Relaxed structures: amorphous Ta66Hf19Nb15 oxide

A learned potential made each cell by melting and quenching, and DFT then relaxed it at 0 K.

A cell of the glass, with its volume free (Hf6Nb4O72Ta20), relaxed in r2SCAN+rVV10:
102
Lattice="11.2185 0 0 0 11.2185 0 0 0 11.2185" pbc="T T T"
Ta 8.666 8.776 0.073
O 9.567 2.007 0.345
O 10.996 4.902 0.307
O 6.746 9.537 0.389
O 9.996 7.461 0.494
O 3.306 1.341 0.781
Nb 2.241 3.025 0.773
O 8.221 5.305 0.91
O 5.578 5.411 0.892
O 0.072 0.599 1.631
Ta 10.069 5.922 1.58
O 3.678 3.779 1.783
O 3.234 9.814 1.84
O 3.219 6.575 1.933
O 0.887 3.052 2.003
O 8.377 8.86 2.001
O 5.79 0.024 2.087
Nb 10.278 2.073 2.068
O 5.423 7.985 2.181
Ta 3.785 0.386 2.275
Ta 4.542 5.315 2.438
Nb 6.615 9.378 2.397
O 6.918 3.08 2.583
O 9.77 3.971 2.587
O 0.128 6.44 2.87
Ta 3.458 8.234 2.893
O 8.841 1.477 3.112
O 8.811 6.233 3.231
Ta 8.065 4.518 3.333
Ta 6.815 1.356 3.385
O 2.524 1.007 3.512
O 4.802 1.665 3.509
O 6.305 5.562 3.479
O 7.432 10.682 3.777
O 1.911 8.257 3.892
O 4.568 9.443 4.053
O 4.021 4.152 4.163
O 4.282 6.68 4.228
O 7.142 8.349 4.232
Ta 3.243 2.458 4.695
Hf 0.336 7.268 4.66
O 10.03 8.676 4.736
O 1.38 2.907 4.797
Ta 6.374 6.81 5.034
O 8.059 4.195 5.146
O 1.793 5.688 5.083
O 6.799 1.819 5.195
Ta 8.513 9.661 5.176
O 2.76 10.455 5.676
Ta 3.601 5.483 5.786
O 8.972 0.142 5.852
Ta 4.48 9.613 5.98
O 4.106 1.551 6.122
O 5.539 5.252 6.114
O 5.861 10.759 6.071
O 10.439 3.117 6.199
Ta 0.803 4.145 6.214
O 5.257 7.855 6.242
O 2.952 3.819 6.38
O 7.672 6.502 6.354
O 0.931 8.374 6.388
O 11.091 5.998 6.475
O 0.248 0.182 6.711
O 7.949 9.007 6.766
Ta 5.863 1.513 6.88
Hf 7.245 4.398 7.038
Hf 9.866 1.405 7.051
Ta 1.544 10.165 7.078
O 3.242 6.424 7.417
O 5.681 3.232 7.533
O 8.035 2.365 7.678
O 3.549 9.176 7.727
O 1.05 3.745 8.006
Ta 0.245 7.347 8.006
Hf 7.727 7.65 8.289
O 5.875 0.405 8.388
O 9.738 7.675 8.422
O 2.301 0.034 8.499
O 7.573 5.54 8.638
Ta 4.302 7.4 8.741
O 1.059 8.989 8.732
O 5.861 8.556 8.762
O 9.99 0.985 9.041
O 0.741 6.048 9.203
O 9.887 3.717 9.404
O 8.035 9.503 9.422
O 5.246 6.076 9.607
Hf 8.438 2.3 9.807
Ta 0.437 4.184 9.832
Nb 2.775 9.958 9.82
Ta 6.404 10.478 9.855
O 3.211 8.034 10.092
O 7.025 3.603 10.294
O 7.704 7.232 10.401
O 4.488 10.479 10.372
O 7.316 0.737 10.498
O 0.889 2.308 10.556
O 2.263 4.368 10.745
Ta 6.909 5.42 10.708
Hf 11.079 0.473 10.802
O 1.513 10.542 10.979
O 9.867 10.159 11.11

A cell of the glass, with its volume free (Hf5Nb5O70Ta19), relaxed in r2SCAN+rVV10:
99
Lattice="11.1911 0 0 0 11.1911 0 0 0 11.1911" pbc="T T T"
O 2.487 5.398 0.003
O 4.957 6.528 0.081
O 1.209 10.867 0.257
Ta 9.078 5.17 0.432
O 6.638 1.855 0.622
Ta 8.493 1.287 0.936
O 5.656 9.766 0.986
Ta 3.94 5.306 1.263
O 7.99 10.697 1.261
O 8.62 3.401 1.427
O 5.692 4.402 1.485
O 10.608 5.343 1.455
O 7.964 6.209 1.485
O 3.114 0.997 1.624
Ta 1.662 10.953 2.052
O 3.13 3.809 2.197
O 2.385 9.276 2.369
O 9.338 1.323 2.594
O 3.823 6.558 2.59
O 11.062 10.254 2.714
Ta 5.903 9.651 2.864
Ta 3.093 2.197 3.137
O 1.421 6.464 3.095
O 7.276 8.465 3.065
O 1.145 1.377 3.179
O 9.951 7.354 3.331
Ta 10.993 5.617 3.409
Ta 9.024 3.03 3.475
O 11.036 3.646 3.514
Hf 7.697 6.525 3.508
O 8.995 4.982 3.746
Ta 2.76 7.812 3.694
O 4.517 8.748 3.654
O 3.237 0.256 4.015
O 7.288 2.753 4.041
Ta 10.608 9.046 4.034
O 6.026 11.053 4.103
O 4.725 2.342 4.179
O 6.276 5.23 4.167
O 1.105 8.65 4.603
O 2.218 3.015 4.69
Ta 0.413 2.156 4.94
O 9.686 2.178 5.087
Ta 6.044 3.688 5.2
Ta 4.523 0.487 5.325
O 8.244 7.302 5.303
O 0.038 5.744 5.352
O 3.143 7.189 5.397
O 9.734 9.918 5.413
O 0.471 0.578 5.912
O 4.346 4.257 6.073
O 4.036 10.02 6.277
O 5.935 1.645 6.409
O 5.83 6.698 6.359
O 3.363 1.382 6.493
O 0.657 3.258 6.532
O 7.139 4.026 6.662
Hf 2.716 3.217 6.782
Hf 4.008 6.16 6.875
Ta 7.368 7.71 6.87
Hf 10.034 0.001 6.991
O 6.294 9.237 7.087
O 8.054 0.165 7.232
Nb 0.188 5.333 7.189
O 2.201 5.234 7.322
O 9.622 4.793 7.508
O 8.889 8.352 7.865
O 9.81 1.859 8.05
Nb 4.553 9.559 7.979
Ta 6.7 1.07 8.085
O 0.034 6.955 8.074
O 7.308 6.407 8.422
O 4.235 7.662 8.368
O 10.766 9.959 8.386
Hf 7.947 4.437 8.477
O 5.174 0.067 8.582
O 2.963 2.9 8.722
O 4.764 5.294 8.688
O 2.792 9.929 8.878
O 0.532 4.117 9.044
O 0.783 0.952 9.081
O 6.807 2.724 9.075
Ta 10.086 8.019 9.329
Ta 10.705 2.439 9.554
Ta 5.642 6.659 9.568
Nb 1.14 10.366 9.595
O 6.04 8.654 9.713
O 7.382 0.134 9.862
O 9.251 3.745 10.064
Nb 2.178 3.811 10.13
O 9.577 6.381 10.203
O 0.419 8.669 10.264
O 6.992 5 10.38
O 8.732 8.85 10.548
O 4.183 3.468 10.841
O 9.867 1.27 10.886
Ta 7.161 9.798 10.854
O 1.081 2.689 11.019
Nb 5.987 3.443 11.098

A cell of the glass, with its volume free (Hf6Nb4O72Ta20), relaxed in r2SCAN+rVV10:
102
Lattice="11.2321 0 0 0 11.2321 0 0 0 11.2321" pbc="T T T"
O 1.189 10.663 0.016
Ta 0.227 1.359 0.082
Ta 10.668 4.652 0.236
O 0.986 3.468 0.324
O 9.087 8.82 0.371
O 7.025 2.046 0.537
Ta 3.011 3.248 0.507
O 9.644 0.463 0.612
O 6.839 10.589 0.738
O 0.735 6.118 0.784
Nb 2.714 6.75 0.853
Hf 10.981 8.081 1.07
Ta 5.63 0.826 1.218
Ta 8.036 7.026 1.183
O 3.908 10.871 1.264
O 4.381 2.401 1.444
O 3.058 4.993 1.392
Ta 8.877 10.315 1.586
O 4.051 7.785 1.676
O 1.71 8.352 1.702
O 0.437 1.263 1.896
O 10.055 4.52 1.983
O 7.144 5.598 1.962
O 10.515 9.678 2.247
O 7.487 8.458 2.263
O 9.757 6.992 2.358
Ta 3.297 9.328 2.723
O 2.159 2.78 2.792
O 6.104 1.004 2.936
O 5.026 9.746 3.263
O 8.159 10.622 3.344
O 2.149 10.818 3.423
O 4.582 4.768 3.522
Ta 1.176 1.153 3.651
Ta 6.433 5.244 3.811
Ta 10.083 5.506 3.752
O 6.118 7.117 3.834
O 6.831 3.347 3.892
Ta 6.638 8.927 4.036
Ta 3.348 3.475 4.101
O 8.403 5.515 4.326
O 2.997 8.366 4.331
O 10.728 0.955 4.409
O 10.728 3.906 4.522
O 4.472 2.162 4.681
Ta 6.412 1.707 4.793
O 10.904 6.748 5.014
O 8.313 1.542 5.064
O 1.928 2.063 5.219
O 8.076 8.862 5.219
Hf 8.998 10.77 5.23
O 6.361 10.993 5.194
O 10.635 9.547 5.406
O 2.641 4.446 5.557
O 5.418 8.553 5.662
Hf 9.965 2.546 5.829
O 6.301 5.265 5.785
Ta 3.516 8.325 6.216
Nb 10.97 8.073 6.392
O 6.17 2.46 6.641
O 8.595 3.696 6.728
O 1.535 8.158 6.732
O 10.032 0.713 6.78
Ta 1.971 3.216 6.934
O 3.864 9.922 6.996
Hf 5.993 10.044 6.991
O 8.031 10.579 7.087
O 0.2 2.911 7.202
Ta 6.874 4.276 7.225
O 3.922 6.917 7.385
O 9.939 7.132 7.823
O 3.207 2.11 7.899
O 4.939 4.222 7.914
O 5.552 0.467 8.046
O 2.022 4.712 8.111
O 10.589 9.624 8.099
O 7.614 5.613 8.42
O 6.472 8.724 8.445
Ta 9.305 11.212 8.41
Ta 5.02 2.139 8.586
Hf 3.648 5.505 8.749
O 8.74 1.691 9.003
O 2.408 10.05 9.026
O 6.666 3.103 9.195
Ta 9.264 6.077 9.212
O 10.643 4.894 9.387
O 10.975 0.421 9.55
Nb 0.672 9.828 9.517
O 8.102 10.365 9.661
O 3.801 3.9 10.21
Nb 6.639 9.241 10.21
O 4.746 1.255 10.324
O 3.21 6.742 10.331
O 4.871 9.733 10.32
Ta 8.107 2.74 10.449
O 0.414 8.225 10.359
Hf 3.283 11.021 10.583
O 8.483 4.574 10.724
O 2.222 1.596 10.866
O 6.943 7.446 10.893
O 10.061 2.74 10.997
O 9.646 6.574 11.099

A cell of the glass, with its volume free (Hf5Nb5O70Ta19), relaxed in r2SCAN+rVV10:
99
Lattice="11.1931 0 0 0 11.1931 0 0 0 11.1931" pbc="T T T"
O 3.569 4.922 0.131
O 0.972 6.651 0.143
O 5.495 10.348 0.424
O 1.57 2.406 0.497
O 9.09 5.93 0.572
O 6.29 4.698 0.693
O 2.469 0.067 0.839
O 7.79 10.455 0.889
Ta 8.094 4.08 1.018
O 5.74 7.436 0.963
Ta 10.831 5.645 1.11
Hf 6.001 1.156 1.213
O 10.536 1.224 1.291
O 10.772 9.377 1.256
Ta 1.538 9.774 1.434
Ta 9.613 10.823 1.447
O 7.575 2.33 1.54
O 1.23 4.479 1.538
Nb 6.25 9.126 1.654
O 9.999 3.91 1.834
Hf 0.439 2.668 2.201
O 2.697 8.768 2.395
O 4.901 2.284 2.467
O 7.85 8.305 2.497
O 7.799 5.261 2.788
O 3.736 0.004 2.914
O 11 6.444 2.892
O 6.476 11.175 2.916
O 0.814 10.833 3.001
O 5.184 8.883 3.126
O 9.213 10.975 3.293
O 2.106 2.378 3.37
Ta 7.681 6.838 3.667
Nb 3.756 1.764 3.807
O 10.767 2.012 4.147
Nb 3.681 9.701 4.052
Nb 7.432 0.274 4.513
O 7.729 2.257 4.5
Ta 11.034 0.084 4.552
O 6.021 6.837 4.566
Ta 10.877 6.033 4.727
O 9.881 4.404 4.798
O 2.181 8.986 4.846
O 9.066 6.906 4.896
O 4.458 2.954 5.143
O 3.645 0.206 5.27
O 1.236 5.124 5.29
O 10.537 9.489 5.315
O 7.816 9.692 5.288
Ta 9.278 2.705 5.406
O 6.119 0.328 5.736
O 4.792 9.142 5.731
O 9.346 0.64 5.779
O 1.059 0.087 5.893
O 0.374 7.236 6.12
Ta 5.044 7.133 6.188
O 3.242 6.867 6.5
O 5.418 5.245 6.608
Hf 1.217 9.169 6.589
Ta 9.11 9.718 6.648
Ta 4.518 3.617 6.923
Ta 4.475 10.831 6.974
O 8.842 3.276 7.095
O 2.844 4.267 7.138
Ta 1.541 5.808 7.178
O 4.497 1.585 7.316
O 2.947 9.867 7.404
O 8.695 8.135 7.469
O 6.098 7.729 7.591
O 11.183 4.928 7.688
O 10.886 10.018 7.767
O 1.434 7.736 8.199
O 8.56 10.842 8.181
O 5.917 10.884 8.464
O 10.435 2.045 8.637
O 5.414 3.33 8.694
O 8.754 5.778 8.721
Ta 7.539 7.153 8.762
Hf 9.749 4.035 8.87
Nb 10.476 0.282 8.986
O 3.64 0.352 9.158
O 2.055 5.55 9.209
Ta 5.243 1.533 9.263
O 2.44 2.869 9.509
O 6.16 6.031 9.543
O 0.971 0.252 9.756
Hf 7.46 10.518 9.908
Ta 2.079 7.456 9.967
O 7.607 8.506 10.048
O 3.895 7.354 10.217
O 6.82 1.219 10.351
Ta 2.497 1.145 10.464
O 8.536 3.624 10.467
O 11.126 4.442 10.465
O 9.454 11.011 10.501
Ta 1.867 4.21 10.745
O 1.693 9.079 10.823
O 4.451 1.777 11.028
Ta 5.147 5.981 11.087

A cell of the glass, with its volume free (Hf6Nb4O72Ta20), relaxed in r2SCAN+rVV10:
102
Lattice="11.151 0 0 0 11.151 0 0 0 11.151" pbc="T T T"
O 3.691 0.147 0.015
O 10.56 8.96 0.07
O 3.172 5.015 0.296
Ta 8.289 5.105 0.385
O 7.628 6.841 0.379
O 11.064 1.204 0.625
O 8.249 2.814 0.589
O 0.84 3.798 0.589
O 2.982 7.39 0.608
Ta 1.11 8.152 0.566
O 2.567 2.279 0.728
Ta 9.225 1.178 0.849
O 5.858 1.557 1.08
O 6.427 9.634 1.097
Nb 4.476 5.87 1.405
O 5.829 4.509 1.465
Ta 4.048 1.237 1.594
O 5.458 7.507 1.721
O 0.162 6.998 1.828
O 1.574 9.437 1.758
Ta 0.94 2.422 1.855
O 9.015 5.242 2.239
O 10.138 2.527 2.54
O 8.838 0.348 2.553
O 2.026 0.905 2.552
O 4.135 2.807 2.691
O 4.332 10.929 2.787
O 9.317 8.425 2.924
Hf 5.597 9.258 2.905
Nb 9.969 6.555 3.145
O 4.001 5.778 3.206
Hf 2.227 10.237 3.446
O 1.333 3.42 3.543
Ta 5.587 3.717 3.546
O 3.683 8.675 3.454
O 6.974 2.404 3.569
Ta 9.41 10.052 3.819
Ta 8.835 2.179 3.854
O 6.598 5.271 3.941
O 0.1 10.205 3.938
O 7.131 10.098 4.047
O 0.179 5.85 4.297
O 6.009 7.827 4.439
O 8.784 6.644 4.702
Hf 3.977 7.158 4.791
O 9.124 3.681 4.859
O 9.466 0.876 5.029
Nb 1.257 4.49 5.06
O 4.797 3.674 5.175
O 2.621 11.135 5.167
O 2.718 5.617 5.493
Ta 7.095 6.287 5.51
O 2.311 8.194 5.492
O 9.022 9.643 5.651
Ta 6.967 9.46 5.925
O 5.07 1.097 6.012
O 4.926 9.448 6.001
O 5.108 6.155 6.234
O 11.082 3.902 6.301
O 2.348 3.381 6.512
Ta 3.847 10.897 6.497
O 7.553 4.882 6.629
O 7.638 2.302 6.778
Ta 9.067 3.622 6.823
O 7.293 7.832 6.751
Hf 10.313 11.134 6.805
O 0.911 0.796 6.912
Hf 4.052 4.484 6.892
O 0.171 9.36 6.89
Ta 1.601 8.269 7.176
O 7.013 10.816 7.172
O 0.688 6.585 7.467
Ta 6.133 1.531 7.601
O 9.996 2.099 7.683
Hf 0.9 2.579 7.714
O 5.221 3.166 7.778
O 2.659 9.924 7.773
O 9.543 4.873 8.147
O 3.136 7.484 8.27
O 4.466 0.333 8.358
O 9.723 10.544 8.58
O 3.254 4.896 8.912
Ta 10.854 5.937 9.007
O 9.927 7.633 9.053
O 2.151 2.025 9.234
O 0.781 4.18 9.157
O 6.721 1.586 9.467
Ta 3.45 10.267 9.654
O 7.491 8.789 9.776
Ta 9.317 9.284 9.842
Ta 3.223 6.577 9.888
O 4.764 9.021 10.001
O 7.079 4.431 10.22
O 1.212 6.66 10.158
O 1.922 9.293 10.173
Nb 2.321 3.523 10.345
O 4.417 3.037 10.417
O 5.086 6.553 10.548
O 9.854 5.405 10.688
Ta 6.177 2.805 10.772
O 8.729 10.952 10.944
Ta 6.23 8.196 11.058

A cell of the glass, with its volume free (Hf6Nb5O72Ta19), relaxed in r2SCAN+rVV10:
102
Lattice="11.2202 0 0 0 11.2202 0 0 0 11.2202" pbc="T T T"
Ta 1.626 4.383 0.195
O 6.484 7.932 0.227
Nb 9.67 6.24 0.29
O 3.465 8.554 0.458
O 8.627 4.388 0.576
O 3.133 0.116 0.838
O 6.201 2.317 0.797
Ta 1.708 1.299 0.867
O 5.62 10.658 0.986
Ta 6.727 4.088 1.051
O 0.343 3.126 1.152
O 9.326 1.803 1.301
O 2.729 4.923 1.526
Ta 4.103 9.82 1.643
O 8.941 7.333 1.786
O 6.61 5.933 1.871
O 0.651 0.111 1.956
Ta 9.794 3.5 2.037
Nb 7.033 8.059 1.955
O 10.39 5.443 2.166
O 2.538 2.349 2.294
O 7.804 9.706 2.344
O 0.516 8.425 2.623
O 7.875 3.859 2.812
O 5.316 4.068 2.762
O 5.258 8.627 2.848
O 2.832 9.996 3.08
Nb 3.413 3.729 3.232
Ta 10.442 7.243 3.279
Ta 0.982 10.211 3.428
O 10.333 2.963 3.752
Ta 6.72 5.256 3.806
O 7.141 7.175 3.852
O 10.34 11.202 4.038
O 9.443 8.507 4.117
Hf 8.451 10.315 4.14
O 2.284 4.847 4.168
O 1.515 0.643 4.395
O 7.367 0.79 4.607
O 3.743 2.584 4.654
O 5.158 5.955 4.718
O 11.053 6.237 4.705
Ta 5.463 7.873 4.878
Nb 10.907 1.642 4.992
O 3.635 8.332 5.122
O 0.927 9.225 5.147
O 6.846 9.421 5.142
O 7.878 5.026 5.259
O 1.107 2.81 5.612
Hf 1.122 5.027 5.815
Hf 2.662 1.367 5.876
O 9.14 10.122 6.164
O 4.711 0.695 6.266
Ta 6.522 1.028 6.252
O 9.561 1.838 6.252
Nb 2.217 8.616 6.34
O 1.685 6.873 6.623
O 8.532 7.532 6.604
O 2.738 10.606 6.56
O 0.491 0.552 6.659
O 10.547 4.457 6.666
O 5.849 7.925 6.685
O 6.549 2.796 6.874
Hf 8.861 5.565 6.935
O 2.661 4.354 7.031
Ta 7.512 8.98 7.083
Ta 10.44 10.626 7.423
O 7.127 10.96 7.447
O 0.61 9.281 7.819
O 2.857 1.505 8.034
Hf 10.185 2.827 8.034
O 3.606 8.851 7.981
O 8.518 3.987 8.147
O 6.773 5.701 8.139
O 10.246 6.495 8.284
Ta 3.57 10.945 8.334
O 0.815 3.146 8.599
Ta 6.515 3.699 8.608
O 9.444 9.255 8.563
O 9.903 0.74 8.665
Ta 2.69 3.512 8.657
O 4.656 3.455 8.739
O 6.908 8.441 8.849
Ta 10.835 7.998 9.051
O 5.132 0.08 9.293
O 7.044 2.229 9.57
O 1.497 7.505 9.566
Ta 6.48 6.834 9.696
O 4.558 7.003 9.724
Ta 3.133 8.251 9.784
O 2.621 10.209 9.754
O 2.529 4.999 9.851
O 9.773 2.83 10.037
O 8.314 6.443 10.273
O 6.253 4.801 10.545
O 8.201 0.009 10.748
Ta 9.743 1.149 10.727
O 0.346 0.691 10.795
Hf 6.38 0.698 10.783
O 2.369 2.647 10.763
O 10.44 7.917 10.893
O 0.038 5.394 10.951
